Relaxed structures from a DFT study of interstitial K at the 30° Shockley partial in Si (Fd-3m)

They can include metastable forms and reference structures, such as a clean host or a free molecule. Learned potentials proposed many of the starting structures, and made any amorphous part.

The defect in the perfect supercell (KSi576), relaxed in r2SCAN:
577
Lattice="20.0042 -18.8602 0 20.0042 18.8602 0 0 0 15.3993" pbc="T T T"
Si 19.996 -16.505 0.003
Si 22.217 -15.722 0.005
Si 15.553 -13.359 0.001
Si 22.191 -13.363 0.014
Si 17.774 -12.574 0.002
Si 24.402 -12.571 0.03
Si 11.113 -10.216 0.001
Si 17.776 -10.218 0.002
Si 24.421 -10.212 0.009
Si 13.335 -9.432 0.001
Si 19.997 -9.43 0.003
Si 26.633 -9.402 0.027
Si 13.337 -7.075 0.001
Si 20.001 -7.073 0.002
Si 26.658 -7.047 0.007
Si 8.892 -6.289 0.001
Si 15.559 -6.292 0.001
Si 22.222 -6.284 0.002
Si 28.875 -6.242 0.028
Si 8.892 -3.933 0.002
Si 15.562 -3.936 0.001
Si 22.225 -3.927 0
Si 28.886 -3.893 0.011
Si 35.568 -3.918 0.001
Si 4.443 -3.152 0.002
Si 11.115 -3.15 0.001
Si 17.783 -3.147 0.001
Si 24.446 -3.137 0.001
Si 31.118 -3.131 0.002
Si 4.437 -0.797 0.003
Si 11.117 -0.794 0.002
Si 17.786 -0.79 0
Si 24.449 -0.78 -0.001
Si 31.117 -0.775 0.001
Si 37.784 -0.783 0.001
Si 6.66 -0.018 0.003
Si 13.344 -0.02 0.006
Si 20.007 -0.001 0
Si 26.67 0.008 0
Si 33.341 0.006 0.001
Si 6.65 2.336 0.008
Si 13.354 2.333 0.01
Si 20.01 2.356 -0.001
Si 26.672 2.364 -0.001
Si 33.339 2.362 0.001
Si 8.881 3.093 0.018
Si 15.572 3.134 0.002
Si 22.23 3.145 -0.001
Si 28.895 3.147 -0.001
Si 35.561 3.145 0.001
Si 15.587 5.492 0.008
Si 22.233 5.502 -0.001
Si 28.896 5.503 -0.001
Si 17.802 6.286 0.003
Si 24.454 6.289 -0.001
Si 31.117 6.288 0
Si 17.789 8.644 -0.001
Si 24.452 8.646 -0.001
Si 20.01 9.43 -0.002
Si 26.674 9.43 0
Si 13.38 9.456 0.014
Si 13.349 11.812 0.005
Si 20.006 11.787 -0.001
Si 26.674 11.787 0.001
Si 15.571 12.586 0
Si 22.228 12.571 0
Si 22.225 14.927 0.001
Si 17.786 15.721 0.001
Si 20.002 18.858 0.002
Si 8.843 5.431 0.082
Si 11.163 8.712 0.079
Si 11.223 6.208 0.182
Si 18.886 -15.719 1.928
Si 18.876 -13.362 1.931
Si 25.536 -13.367 1.939
Si 14.444 -12.574 1.926
Si 21.092 -12.574 1.937
Si 14.445 -10.217 1.926
Si 21.101 -10.216 1.931
Si 27.78 -10.214 1.925
Si 10.003 -9.431 1.925
Si 16.667 -9.433 1.927
Si 23.32 -9.427 1.935
Si 10.003 -7.074 1.926
Si 16.67 -7.077 1.926
Si 23.331 -7.068 1.928
Si 30.004 -7.047 1.936
Si 12.226 -6.291 1.926
Si 18.891 -6.288 1.926
Si 25.55 -6.271 1.934
Si 32.232 -6.275 1.929
Si 5.557 -3.933 1.927
Si 12.227 -3.935 1.926
Si 18.894 -3.931 1.925
Si 25.555 -3.915 1.929
Si 32.229 -3.919 1.926
Si 14.452 -3.155 1.927
Si 7.78 -3.15 1.927
Si 21.115 -3.143 1.925
Si 27.775 -3.121 1.934
Si 34.453 -3.138 1.925
Si 1.109 -0.788 1.927
Si 7.779 -0.794 1.929
Si 14.456 -0.8 1.93
Si 21.118 -0.786 1.924
Si 27.779 -0.768 1.928
Si 34.45 -0.782 1.926
Si 3.331 -0.005 1.928
Si 10.007 -0.02 1.933
Si 16.676 -0.007 1.926
Si 23.338 0.003 1.924
Si 30.005 0.008 1.926
Si 36.673 0.001 1.926
Si 10.007 2.334 1.942
Si 3.325 2.352 1.929
Si 16.681 2.35 1.927
Si 23.341 2.36 1.923
Si 30.005 2.364 1.925
Si 36.669 2.357 1.927
Si 5.547 3.136 1.932
Si 12.241 3.093 1.945
Si 18.901 3.141 1.925
Si 25.562 3.148 1.924
Si 32.228 3.147 1.926
Si 18.909 5.499 1.927
Si 25.565 5.504 1.923
Si 32.227 5.503 1.925
Si 14.501 6.288 1.944
Si 21.127 6.288 1.925
Si 27.786 6.289 1.924
Si 14.47 8.648 1.939
Si 21.121 8.645 1.924
Si 27.785 8.645 1.924
Si 16.69 9.433 1.929
Si 23.342 9.431 1.924
Si 16.676 11.791 1.926
Si 23.34 11.788 1.925
Si 18.898 12.575 1.925
Si 25.563 12.571 1.926
Si 18.895 14.932 1.926
Si 21.117 15.716 1.926
Si 29.999 -9.402 1.962
Si 7.75 6.284 1.964
Si 12.313 5.439 2.054
Si 35.564 -3.926 3.85
Si 17.788 -0.792 3.85
Si 31.116 -0.779 3.85
Si 20.008 -0.002 3.849
Si 20.012 2.355 3.849
Si 22.232 3.145 3.848
Si 28.894 3.148 3.85
Si 22.239 5.502 3.848
Si 28.895 5.504 3.849
Si 24.457 6.29 3.848
Si 31.116 6.288 3.85
Si 24.454 8.646 3.848
Si 26.675 9.43 3.849
Si 20.009 11.789 3.85
Si 15.563 12.577 3.849
Si 22.231 12.574 3.85
Si 17.782 15.718 3.85
Si 19.998 -16.505 3.852
Si 22.22 -15.719 3.854
Si 15.549 -13.36 3.852
Si 22.211 -13.362 3.856
Si 17.769 -12.574 3.854
Si 24.431 -12.573 3.859
Si 11.112 -10.216 3.85
Si 17.774 -10.218 3.853
Si 24.443 -10.215 3.852
Si 13.334 -9.432 3.85
Si 19.995 -9.429 3.855
Si 26.667 -9.427 3.85
Si 13.337 -7.077 3.85
Si 20 -7.073 3.852
Si 26.668 -7.068 3.851
Si 8.892 -6.29 3.851
Si 15.56 -6.295 3.85
Si 22.221 -6.284 3.852
Si 28.887 -6.27 3.857
Si 8.892 -3.934 3.852
Si 15.564 -3.94 3.85
Si 22.224 -3.927 3.85
Si 28.891 -3.914 3.853
Si 11.117 -3.155 3.853
Si 4.447 -3.145 3.851
Si 17.784 -3.148 3.85
Si 24.444 -3.135 3.853
Si 31.116 -3.136 3.85
Si 4.444 -0.789 3.852
Si 11.12 -0.801 3.856
Si 24.448 -0.779 3.85
Si 37.784 -0.786 3.851
Si -0.002 -0.002 3.852
Si 6.668 -0.005 3.853
Si 13.347 -0.026 3.858
Si 26.668 0.012 3.852
Si 33.339 0.003 3.85
Si 13.355 2.326 3.866
Si 6.665 2.352 3.854
Si 26.671 2.367 3.85
Si 33.337 2.36 3.85
Si 8.889 3.134 3.856
Si 15.571 3.135 3.852
Si 35.559 3.144 3.851
Si 8.89 5.491 3.864
Si 15.595 5.494 3.865
Si 11.11 6.289 3.88
Si 17.81 6.287 3.857
Si 11.122 8.648 3.862
Si 17.797 8.644 3.853
Si 13.344 9.435 3.853
Si 20.016 9.432 3.851
Si 13.34 11.793 3.851
Si 26.674 11.787 3.85
Si 22.228 14.931 3.851
Si 18.887 -15.718 5.776
Si 18.881 -13.361 5.777
Si 25.554 -13.362 5.776
Si 14.44 -12.574 5.776
Si 21.101 -12.574 5.777
Si 14.443 -10.217 5.776
Si 21.109 -10.216 5.776
Si 27.781 -10.214 5.775
Si 10.003 -9.431 5.775
Si 16.664 -9.433 5.776
Si 23.332 -9.428 5.776
Si 30.003 -9.424 5.774
Si 10.003 -7.076 5.776
Si 16.669 -7.077 5.776
Si 23.334 -7.07 5.775
Si 30.006 -7.064 5.774
Si 12.226 -6.295 5.776
Si 18.89 -6.288 5.776
Si 25.555 -6.282 5.775
Si 32.229 -6.281 5.773
Si 5.558 -3.931 5.776
Si 12.229 -3.94 5.776
Si 18.893 -3.931 5.775
Si 25.558 -3.924 5.774
Si 32.228 -3.924 5.773
Si 14.454 -3.163 5.776
Si 7.781 -3.148 5.776
Si 21.114 -3.142 5.775
Si 27.777 -3.129 5.774
Si 34.452 -3.141 5.774
Si 1.11 -0.787 5.776
Si 7.781 -0.791 5.776
Si 14.461 -0.81 5.776
Si 21.117 -0.786 5.774
Si 27.78 -0.774 5.774
Si 34.45 -0.784 5.774
Si 3.333 -0.002 5.776
Si 10.005 -0.011 5.776
Si 16.678 -0.009 5.775
Si 23.337 0.006 5.774
Si 30.004 0.006 5.774
Si 36.672 0 5.775
Si 10.006 2.347 5.776
Si 16.684 2.349 5.774
Si 3.33 2.355 5.777
Si 23.341 2.362 5.774
Si 30.004 2.362 5.774
Si 36.67 2.357 5.776
Si 5.552 3.141 5.777
Si 12.229 3.131 5.775
Si 18.904 3.14 5.774
Si 32.226 3.146 5.775
Si 25.561 3.151 5.774
Si 12.238 5.492 5.775
Si 18.921 5.497 5.774
Si 25.565 5.506 5.774
Si 32.224 5.502 5.775
Si 7.773 6.287 5.776
Si 14.461 6.287 5.773
Si 21.136 6.288 5.774
Si 27.786 6.289 5.774
Si 14.459 8.645 5.773
Si 21.127 8.645 5.774
Si 27.785 8.645 5.775
Si 16.681 9.432 5.773
Si 23.347 9.432 5.774
Si 16.675 11.79 5.773
Si 23.342 11.789 5.774
Si 18.897 12.575 5.774
Si 25.564 12.573 5.775
Si 18.894 14.932 5.774
Si 21.117 15.716 5.775
Si 19.998 -16.505 7.7
Si 22.22 -15.719 7.7
Si 15.549 -13.36 7.699
Si 22.212 -13.362 7.698
Si 17.769 -12.574 7.698
Si 24.432 -12.573 7.694
Si 11.112 -10.216 7.701
Si 17.774 -10.218 7.7
Si 24.444 -10.215 7.7
Si 13.334 -9.433 7.702
Si 19.995 -9.429 7.698
Si 26.667 -9.426 7.699
Si 13.337 -7.077 7.702
Si 20 -7.073 7.7
Si 26.669 -7.067 7.699
Si 8.892 -6.29 7.701
Si 15.56 -6.295 7.702
Si 22.222 -6.284 7.699
Si 28.888 -6.27 7.691
Si 8.892 -3.934 7.7
Si 15.564 -3.94 7.702
Si 22.224 -3.927 7.699
Si 28.891 -3.914 7.694
Si 35.564 -3.926 7.698
Si 11.117 -3.155 7.699
Si 4.447 -3.145 7.7
Si 17.784 -3.148 7.701
Si 24.444 -3.135 7.696
Si 31.116 -3.136 7.696
Si 4.444 -0.789 7.7
Si 11.12 -0.801 7.696
Si 17.788 -0.792 7.7
Si 24.448 -0.779 7.697
Si 31.116 -0.779 7.698
Si 37.784 -0.785 7.699
Si -0.002 -0.001 7.7
Si 6.668 -0.005 7.7
Si 13.346 -0.026 7.693
Si 20.008 -0.002 7.7
Si 26.668 0.012 7.696
Si 33.339 0.003 7.699
Si 13.355 2.326 7.684
Si 6.665 2.352 7.699
Si 20.012 2.355 7.699
Si 26.671 2.367 7.698
Si 33.337 2.36 7.699
Si 8.89 3.134 7.696
Si 15.571 3.135 7.696
Si 22.232 3.145 7.699
Si 28.894 3.148 7.699
Si 35.559 3.144 7.7
Si 8.89 5.491 7.688
Si 15.595 5.494 7.682
Si 22.239 5.502 7.7
Si 28.895 5.504 7.7
Si 11.111 6.289 7.67
Si 17.809 6.287 7.691
Si 24.457 6.29 7.7
Si 31.116 6.288 7.701
Si 11.123 8.648 7.685
Si 17.797 8.645 7.693
Si 24.454 8.646 7.7
Si 13.345 9.435 7.693
Si 20.016 9.432 7.696
Si 26.675 9.43 7.7
Si 13.34 11.793 7.696
Si 20.01 11.789 7.698
Si 26.674 11.787 7.7
Si 15.563 12.577 7.697
Si 22.231 12.574 7.699
Si 22.229 14.931 7.699
Si 17.782 15.718 7.699
Si 12.313 5.439 9.496
Si 18.887 -15.719 9.624
Si 18.876 -13.362 9.621
Si 25.537 -13.367 9.615
Si 14.444 -12.574 9.626
Si 21.092 -12.573 9.616
Si 14.445 -10.217 9.626
Si 21.101 -10.216 9.622
Si 27.781 -10.213 9.624
Si 10.003 -9.431 9.626
Si 16.667 -9.433 9.626
Si 23.32 -9.426 9.617
Si 29.999 -9.401 9.585
Si 10.003 -7.074 9.626
Si 16.67 -7.077 9.627
Si 23.332 -7.068 9.623
Si 30.005 -7.046 9.612
Si 12.226 -6.291 9.627
Si 18.891 -6.288 9.626
Si 25.551 -6.271 9.616
Si 32.232 -6.275 9.618
Si 5.557 -3.933 9.625
Si 12.227 -3.935 9.626
Si 18.894 -3.931 9.626
Si 25.555 -3.915 9.62
Si 32.23 -3.919 9.621
Si 7.78 -3.15 9.625
Si 14.452 -3.155 9.625
Si 21.115 -3.143 9.625
Si 27.774 -3.12 9.613
Si 34.453 -3.138 9.622
Si 1.109 -0.788 9.624
Si 7.779 -0.794 9.624
Si 14.456 -0.8 9.622
Si 21.118 -0.786 9.625
Si 27.779 -0.768 9.619
Si 34.45 -0.781 9.623
Si 3.331 -0.005 9.625
Si 10.007 -0.02 9.62
Si 16.676 -0.007 9.624
Si 23.338 0.003 9.624
Si 30.005 0.008 9.622
Si 36.673 0.001 9.624
Si 10.007 2.334 9.61
Si 3.326 2.352 9.624
Si 16.681 2.35 9.621
Si 23.341 2.36 9.624
Si 30.006 2.363 9.624
Si 36.669 2.358 9.624
Si 5.548 3.136 9.621
Si 12.241 3.092 9.605
Si 18.901 3.141 9.623
Si 25.562 3.148 9.624
Si 32.228 3.147 9.624
Si 18.909 5.499 9.62
Si 25.565 5.504 9.625
Si 32.227 5.503 9.625
Si 7.751 6.284 9.588
Si 14.501 6.288 9.604
Si 21.128 6.288 9.622
Si 27.786 6.289 9.625
Si 14.471 8.648 9.608
Si 21.122 8.645 9.623
Si 27.785 8.645 9.625
Si 16.69 9.433 9.617
Si 23.343 9.431 9.624
Si 16.677 11.791 9.621
Si 23.34 11.788 9.624
Si 18.899 12.575 9.622
Si 25.563 12.571 9.625
Si 18.895 14.932 9.623
Si 21.117 15.716 9.624
Si 11.224 6.209 11.368
Si 19.996 -16.505 11.549
Si 22.217 -15.722 11.548
Si 22.19 -13.363 11.539
Si 24.402 -12.571 11.522
Si 24.421 -10.211 11.543
Si 19.997 -9.43 11.55
Si 26.633 -9.402 11.523
Si 26.659 -7.047 11.542
Si 22.222 -6.284 11.549
Si 28.876 -6.242 11.52
Si 22.226 -3.927 11.549
Si 28.886 -3.892 11.536
Si 35.568 -3.918 11.547
Si 4.443 -3.151 11.55
Si 24.446 -3.137 11.548
Si 31.118 -3.131 11.545
Si 4.437 -0.797 11.55
Si 17.786 -0.79 11.549
Si 24.449 -0.78 11.549
Si 31.117 -0.775 11.547
Si 37.784 -0.783 11.549
Si 13.344 -0.02 11.546
Si 20.007 -0.001 11.549
Si 26.67 0.008 11.548
Si 33.341 0.006 11.548
Si 6.651 2.336 11.545
Si 13.355 2.333 11.541
Si 20.01 2.356 11.548
Si 26.672 2.364 11.549
Si 33.339 2.362 11.549
Si 8.881 3.093 11.534
Si 15.572 3.134 11.546
Si 22.231 3.145 11.549
Si 28.895 3.147 11.549
Si 35.561 3.145 11.55
Si 8.844 5.431 11.472
Si 15.588 5.492 11.539
Si 22.234 5.502 11.549
Si 28.896 5.503 11.55
Si 17.803 6.286 11.543
Si 24.454 6.289 11.549
Si 17.789 8.644 11.547
Si 24.453 8.646 11.549
Si 11.163 8.712 11.469
Si 20.01 9.431 11.548
Si 26.675 9.43 11.55
Si 13.379 9.456 11.532
Si 13.349 11.812 11.542
Si 20.007 11.787 11.548
Si 15.572 12.586 11.546
Si 22.229 12.571 11.549
Si 22.225 14.927 11.549
Si 17.786 15.721 11.548
Si 20.002 18.859 11.549
Si 15.554 -13.359 11.55
Si 17.775 -12.574 11.55
Si 11.113 -10.216 11.551
Si 17.776 -10.218 11.551
Si 13.335 -9.432 11.551
Si 13.337 -7.075 11.551
Si 20.001 -7.073 11.55
Si 8.892 -6.289 11.551
Si 15.559 -6.292 11.551
Si 8.892 -3.933 11.551
Si 15.562 -3.936 11.551
Si 11.115 -3.15 11.552
Si 17.783 -3.147 11.55
Si 11.117 -0.793 11.551
Si 6.661 -0.018 11.55
Si 31.117 6.288 11.55
Si 26.674 11.787 11.55
Si 18.89 -15.716 13.476
Si 18.883 -13.359 13.476
Si 25.394 -13.419 13.476
Si 14.444 -12.574 13.475
Si 21.102 -12.572 13.476
Si 14.445 -10.217 13.476
Si 21.105 -10.215 13.476
Si 27.684 -10.146 13.475
Si 10.003 -9.431 13.475
Si 16.667 -9.432 13.476
Si 23.324 -9.425 13.476
Si 30.005 -9.197 13.473
Si 10.003 -7.074 13.475
Si 16.67 -7.076 13.476
Si 23.331 -7.068 13.475
Si 30.006 -6.896 13.474
Si 12.226 -6.291 13.476
Si 18.891 -6.288 13.476
Si 25.551 -6.274 13.475
Si 32.264 -6.243 13.473
Si 5.557 -3.932 13.475
Si 12.227 -3.934 13.476
Si 18.894 -3.931 13.475
Si 25.556 -3.918 13.474
Si 32.243 -3.893 13.473
Si 14.451 -3.152 13.476
Si 7.78 -3.149 13.476
Si 21.115 -3.143 13.475
Si 27.778 -3.13 13.473
Si 34.465 -3.123 13.473
Si 1.1 -0.797 13.475
Si 7.779 -0.792 13.476
Si 14.454 -0.796 13.475
Si 21.117 -0.785 13.474
Si 27.781 -0.774 13.473
Si 34.456 -0.771 13.474
Si 3.321 -0.021 13.476
Si 10.004 -0.007 13.476
Si 16.675 -0.006 13.475
Si 23.338 0.004 13.474
Si 30.006 0.006 13.474
Si 36.678 0.007 13.475
Si 3.306 2.331 13.476
Si 10.004 2.352 13.476
Si 16.679 2.351 13.474
Si 23.34 2.36 13.473
Si 30.006 2.362 13.474
Si 36.673 2.362 13.475
Si 5.528 3.095 13.476
Si 12.247 3.094 13.475
Si 18.9 3.142 13.473
Si 25.561 3.148 13.473
Si 32.228 3.146 13.475
Si 12.32 5.433 13.475
Si 18.904 5.499 13.473
Si 25.564 5.504 13.474
Si 32.227 5.502 13.475
Si 7.559 6.21 13.477
Si 14.501 6.282 13.473
Si 21.124 6.288 13.473
Si 27.785 6.289 13.474
K 9.998 7.076 13.475
Si 14.453 8.644 13.473
Si 21.12 8.645 13.473
Si 27.785 8.645 13.475
Si 16.676 9.43 13.473
Si 23.342 9.431 13.474
Si 16.673 11.789 13.473
Si 23.34 11.788 13.474
Si 18.895 12.572 13.473
Si 25.563 12.572 13.475
Si 18.89 14.928 13.474
Si 21.112 15.709 13.475
